Relaxed structures: BaMgAsF

In BaMgAsF, every As atom was replaced by P or Sb. Each began in the structure of BaMgAsF, and the atoms and the lattice relaxed within its symmetry.

BaMgAsF (P4/nmm), relaxed in r2SCAN (our DFT code):
{"group": "P4/nmm", "origin": 2, "cell": {"a": 4.397, "c": 9.605}, "sites": [["As", "2c", 0.25, 0.25, 0.1598], ["Ba", "2c", 0.25, 0.25, 0.6541], ["F", "2b", 0.25, 0.75, 0.5], ["Mg", "2a", 0.25, 0.75, 0]]}

BaMgAsF (P4/nmm), relaxed in PBEsol (our DFT code):
{"group": "P4/nmm", "origin": 2, "cell": {"a": 4.364, "c": 9.466}, "sites": [["As", "2c", 0.25, 0.25, 0.1647], ["Ba", "2c", 0.25, 0.25, 0.654], ["F", "2b", 0.25, 0.75, 0.5], ["Mg", "2a", 0.25, 0.75, 0]]}

BaMgAsF (P4/nmm), relaxed in LDA (Quantum ESPRESSO):
{"group": "P4/nmm", "origin": 2, "cell": {"a": 4.32, "c": 9.34}, "sites": [["As", "2c", 0.25, 0.25, 0.165], ["Ba", "2c", 0.25, 0.25, 0.6539], ["F", "2b", 0.25, 0.75, 0.5], ["Mg", "2a", 0.25, 0.75, 0]]}

BaMgAsF (P4/nmm), relaxed in MS-PBEl (VASP):
{"group": "P4/nmm", "origin": 2, "cell": {"a": 4.427, "c": 9.74}, "sites": [["As", "2c", 0.25, 0.25, 0.1593], ["Ba", "2c", 0.25, 0.25, 0.6548], ["F", "2b", 0.25, 0.75, 0.5], ["Mg", "2a", 0.25, 0.75, 0]]}

BaMgAsF (P4/nmm), relaxed in vdW-DF-C09 (SIESTA):
{"group": "P4/nmm", "origin": 2, "cell": {"a": 4.388, "c": 9.452}, "sites": [["As", "2c", 0.25, 0.25, 0.1674], ["Ba", "2c", 0.25, 0.25, 0.6547], ["F", "2b", 0.25, 0.75, 0.5], ["Mg", "2a", 0.25, 0.75, 0]]}

BaMgPF (P4/nmm), relaxed in r2SCAN (our DFT code):
{"group": "P4/nmm", "origin": 2, "cell": {"a": 4.319, "c": 9.518}, "sites": [["Ba", "2c", 0.25, 0.25, 0.6596], ["F", "2b", 0.25, 0.75, 0.5], ["Mg", "2a", 0.25, 0.75, 0], ["P", "2c", 0.25, 0.25, 0.1522]]}

BaMgPF (P4/nmm), relaxed in PBEsol (our DFT code):
{"group": "P4/nmm", "origin": 2, "cell": {"a": 4.286, "c": 9.378}, "sites": [["Ba", "2c", 0.25, 0.25, 0.6597], ["F", "2b", 0.25, 0.75, 0.5], ["Mg", "2a", 0.25, 0.75, 0], ["P", "2c", 0.25, 0.25, 0.1566]]}

BaMgPF (P4/nmm), relaxed in LDA (Quantum ESPRESSO):
{"group": "P4/nmm", "origin": 2, "cell": {"a": 4.244, "c": 9.266}, "sites": [["Ba", "2c", 0.25, 0.25, 0.6595], ["F", "2b", 0.25, 0.75, 0.5], ["Mg", "2a", 0.25, 0.75, 0], ["P", "2c", 0.25, 0.25, 0.1571]]}

BaMgPF (P4/nmm), relaxed in MS-PBEl (VASP):
{"group": "P4/nmm", "origin": 2, "cell": {"a": 4.345, "c": 9.632}, "sites": [["Ba", "2c", 0.25, 0.25, 0.6604], ["F", "2b", 0.25, 0.75, 0.5], ["Mg", "2a", 0.25, 0.75, 0], ["P", "2c", 0.25, 0.25, 0.1512]]}

BaMgPF (P4/nmm), relaxed in vdW-DF-C09 (SIESTA):
{"group": "P4/nmm", "origin": 2, "cell": {"a": 4.312, "c": 9.367}, "sites": [["Ba", "2c", 0.25, 0.25, 0.6603], ["F", "2b", 0.25, 0.75, 0.5], ["Mg", "2a", 0.25, 0.75, 0], ["P", "2c", 0.25, 0.25, 0.1594]]}

BaMgSbF (P4/nmm), relaxed in r2SCAN (our DFT code):
{"group": "P4/nmm", "origin": 2, "cell": {"a": 4.606, "c": 9.839}, "sites": [["Ba", "2c", 0.25, 0.25, 0.6387], ["F", "2b", 0.25, 0.75, 0.5], ["Mg", "2a", 0.25, 0.75, 0], ["Sb", "2c", 0.25, 0.25, 0.1754]]}

BaMgSbF (P4/nmm), relaxed in PBEsol (our DFT code):
{"group": "P4/nmm", "origin": 2, "cell": {"a": 4.562, "c": 9.685}, "sites": [["Ba", "2c", 0.25, 0.25, 0.639], ["F", "2b", 0.25, 0.75, 0.5], ["Mg", "2a", 0.25, 0.75, 0], ["Sb", "2c", 0.25, 0.25, 0.1801]]}

BaMgSbF (P4/nmm), relaxed in LDA (Quantum ESPRESSO):
{"group": "P4/nmm", "origin": 2, "cell": {"a": 4.522, "c": 9.516}, "sites": [["Ba", "2c", 0.25, 0.25, 0.6382], ["F", "2b", 0.25, 0.75, 0.5], ["Mg", "2a", 0.25, 0.75, 0], ["Sb", "2c", 0.25, 0.25, 0.1811]]}

BaMgSbF (P4/nmm), relaxed in MS-PBEl (VASP):
{"group": "P4/nmm", "origin": 2, "cell": {"a": 4.627, "c": 10.027}, "sites": [["Ba", "2c", 0.25, 0.25, 0.6404], ["F", "2b", 0.25, 0.75, 0.5], ["Mg", "2a", 0.25, 0.75, 0], ["Sb", "2c", 0.25, 0.25, 0.1742]]}

BaMgSbF (P4/nmm), relaxed in vdW-DF-C09 (SIESTA):
{"group": "P4/nmm", "origin": 2, "cell": {"a": 4.582, "c": 9.661}, "sites": [["Ba", "2c", 0.25, 0.25, 0.6397], ["F", "2b", 0.25, 0.75, 0.5], ["Mg", "2a", 0.25, 0.75, 0], ["Sb", "2c", 0.25, 0.25, 0.1829]]}

BaMgPF (P4/nmm), held on the lattice of BaMgAsF, relaxed in r2SCAN (our DFT code):
{"group": "P4/nmm", "origin": 2, "cell": {"a": 4.397, "c": 9.605}, "sites": [["Ba", "2c", 0.25, 0.25, 0.6575], ["F", "2b", 0.25, 0.75, 0.5], ["Mg", "2a", 0.25, 0.75, 0], ["P", "2c", 0.25, 0.25, 0.1497]]}

BaMgPF (P4/nmm), held on the lattice of BaMgAsF, relaxed in PBEsol (our DFT code):
{"group": "P4/nmm", "origin": 2, "cell": {"a": 4.364, "c": 9.466}, "sites": [["Ba", "2c", 0.25, 0.25, 0.6575], ["F", "2b", 0.25, 0.75, 0.5], ["Mg", "2a", 0.25, 0.75, 0], ["P", "2c", 0.25, 0.25, 0.1539]]}

BaMgPF (P4/nmm), held on the lattice of BaMgAsF, relaxed in LDA (Quantum ESPRESSO):
{"group": "P4/nmm", "origin": 2, "cell": {"a": 4.32, "c": 9.34}, "sites": [["Ba", "2c", 0.25, 0.25, 0.6572], ["F", "2b", 0.25, 0.75, 0.5], ["Mg", "2a", 0.25, 0.75, 0], ["P", "2c", 0.25, 0.25, 0.1547]]}

BaMgPF (P4/nmm), held on the lattice of BaMgAsF, relaxed in MS-PBEl (VASP):
{"group": "P4/nmm", "origin": 2, "cell": {"a": 4.427, "c": 9.741}, "sites": [["Ba", "2c", 0.25, 0.25, 0.6585], ["F", "2b", 0.25, 0.75, 0.5], ["Mg", "2a", 0.25, 0.75, 0], ["P", "2c", 0.25, 0.25, 0.1483]]}

BaMgPF (P4/nmm), held on the lattice of BaMgAsF, relaxed in vdW-DF-C09 (SIESTA):
{"group": "P4/nmm", "origin": 2, "cell": {"a": 4.388, "c": 9.452}, "sites": [["Ba", "2c", 0.25, 0.25, 0.6581], ["F", "2b", 0.25, 0.75, 0.5], ["Mg", "2a", 0.25, 0.75, 0], ["P", "2c", 0.25, 0.25, 0.1572]]}
